Relaxed crystal structures

Th2N2Te (I4/mmm), relaxed in HSE06:
{"group": "I4/mmm", "cell": {"a": 4.087, "c": 13.128}, "sites": [["Te", "2a", 0, 0, 0], ["N", "4d", 0, 0.5, 0.25], ["Th", "4e", 0, 0, 0.3361]]}
